Relaxed structures: K2SCl6

In K2SCl6, every K atom was replaced by Ag or Tl. Each began in the structure of K2SCl6, and the atoms and the lattice relaxed within its symmetry.

K2SCl6 (C2/m), relaxed in HSE06:
{"group": "C2/m", "cell": {"a": 12.088, "b": 6.979, "c": 6.98, "beta": 125.27}, "sites": [["Cl", "4i", 0.2334, 0, 0.235], ["Cl", "8j", 0.0008, 0.2334, 0.7674], ["K", "4i", 0.25, 0.5, 0.2499], ["S", "2a", 0, 0, 0]]}

K2SCl6 (C2/m), relaxed in HISS:
{"group": "C2/m", "cell": {"a": 11.985, "b": 6.919, "c": 6.92, "beta": 125.26}, "sites": [["Cl", "4i", 0.2337, 0, 0.235], ["Cl", "8j", 0.0007, 0.2337, 0.767], ["K", "4i", 0.25, 0, 0.75], ["S", "2a", 0, 0, 0]]}

Ag2SCl6 (C2/m), unstable to distortion according to a learned potential, relaxed in PBEsol:
{"group": "C2/m", "cell": {"a": 11.042, "b": 6.819, "c": 6.247, "beta": 120.5}, "sites": [["Ag", "4i", 0.2495, 0.5, 0.3139], ["Cl", "4i", 0.2258, 0, 0.0591], ["Cl", "8j", 0.0696, 0.2405, 0.3046], ["S", "2a", 0, 0, 0]]}

Ag2SCl6 (C2/m), unstable to distortion according to a learned potential, relaxed in HSE06:
{"group": "C2/m", "cell": {"a": 11.393, "b": 6.98, "c": 6.463, "beta": 120.59}, "sites": [["Ag", "4i", 0.2451, 0, 0.6831], ["Cl", "4i", 0.2164, 0, 0.0519], ["Cl", "8j", 0.0688, 0.2344, 0.2933], ["S", "2a", 0, 0, 0]]}

Ag2SCl6 (C2/m), unstable to distortion according to a learned potential, relaxed in HISS:
{"group": "C2/m", "cell": {"a": 11.323, "b": 6.904, "c": 6.424, "beta": 121.14}, "sites": [["Ag", "4i", 0.2463, 0, 0.6898], ["Cl", "4i", 0.2188, 0, 0.0628], ["Cl", "8j", 0.0663, 0.2349, 0.2927], ["S", "2a", 0, 0, 0]]}

Tl2SCl6 (started in Immm), relaxed in PBEsol:
{"group": "Fm-3m", "cell": {"a": 9.629}, "sites": [["Cl", "24e", 0, 0, 0.2399], ["S", "4a", 0, 0, 0], ["Tl", "8c", 0.25, 0.25, 0.25]]}

Tl2SCl6 (started in Immm), relaxed in HSE06:
{"group": "C2/m", "cell": {"a": 12.207, "b": 7.047, "c": 7.044, "beta": 125.19}, "sites": [["Cl", "4i", 0.2313, 0, 0.2311], ["Cl", "8j", 0.0001, 0.2316, 0.7684], ["S", "2a", 0, 0, 0], ["Tl", "4i", 0.2499, 0.5, 0.2499]]}

Tl2SCl6 (started in Immm), relaxed in HISS:
{"group": "C2/m", "cell": {"a": 12.05, "b": 6.955, "c": 6.962, "beta": 125.27}, "sites": [["Cl", "4i", 0.2325, 0, 0.2321], ["Cl", "8j", 0.0001, 0.2326, 0.2325], ["S", "2a", 0, 0, 0], ["Tl", "4i", 0.2499, 0, 0.7505]]}

Tl2SCl6 (Immm), held on the lattice of K2SCl6, relaxed in r2SCAN:
{"group": "Immm", "cell": {"a": 6.895, "b": 6.896, "c": 9.751}, "sites": [["Cl", "4i", 0, 0, 0.2388], ["Cl", "8n", 0.2388, 0.2388, 0], ["S", "2a", 0, 0, 0], ["Tl", "4j", 0, 0.5, 0.25]]}

Tl2SCl6 (started in Immm), held on the lattice of K2SCl6, relaxed in PBEsol:
{"group": "C2/m", "cell": {"a": 11.825, "b": 6.827, "c": 6.829, "beta": 125.27}, "sites": [["Cl", "4i", 0.2393, 0, 0.2395], ["Cl", "8j", 0.0001, 0.2393, 0.7608], ["S", "2a", 0, 0, 0], ["Tl", "4i", 0.25, 0.5, 0.25]]}

Tl2SCl6 (Immm), held on the lattice of K2SCl6, relaxed in HSE06:
{"group": "Immm", "cell": {"a": 6.982, "b": 6.986, "c": 9.874}, "sites": [["Cl", "4i", 0, 0, 0.2334], ["Cl", "8n", 0.2334, 0.2332, 0], ["S", "2a", 0, 0, 0], ["Tl", "4j", 0, 0.5, 0.25]]}

Tl2SCl6 (Immm), held on the lattice of K2SCl6, relaxed in HISS:
{"group": "Immm", "cell": {"a": 6.92, "b": 6.923, "c": 9.788}, "sites": [["Cl", "4i", 0, 0, 0.2337], ["Cl", "8n", 0.2337, 0.2336, 0], ["S", "2a", 0, 0, 0], ["Tl", "4j", 0, 0.5, 0.25]]}
